Relaxed structures: Li4CuAsF3

A uniaxial stress strained Li4CuAsF3 along [0001]. Positive strain is tensile. Indices refer to the conventional cell of the ordered crystal (P6/mmm). The atoms and the rest of the lattice relaxed, so that the only stress is the imposed one.

Li4CuAsF3 (P6/mmm), +0.75% uniaxial strain along [0001], relaxed in PBEsol (Quantum ESPRESSO) (doubtful):
{"group": "P6/mmm", "cell": {"a": 5.155, "c": 4.954}, "sites": [["As", "1a", 0, 0, 0], ["Cu", "1b", 0, 0, 0.5], ["F", "3g", 0, 0.5, 0.5], ["Li", "4h", "1/3", "2/3", 0.278]]}

Li4CuAsF3 (P6/mmm), +1.5% uniaxial strain along [0001], relaxed in PBEsol (Quantum ESPRESSO) (doubtful):
{"group": "P6/mmm", "cell": {"a": 5.147, "c": 4.991}, "sites": [["As", "1a", 0, 0, 0], ["Cu", "1b", 0, 0, 0.5], ["F", "3g", 0, 0.5, 0.5], ["Li", "4h", "1/3", "2/3", 0.2784]]}

Li4CuAsF3 (P6/mmm), +2.25% uniaxial strain along [0001], other dimensions held, relaxed in PBEsol (Quantum ESPRESSO) (doubtful):
{"group": "P6/mmm", "cell": {"a": 5.158, "c": 5.028}, "sites": [["As", "1a", 0, 0, 0], ["Cu", "1b", 0, 0, 0.5], ["F", "3g", 0, 0.5, 0.5], ["Li", "4h", "1/3", "2/3", 0.2796]]}
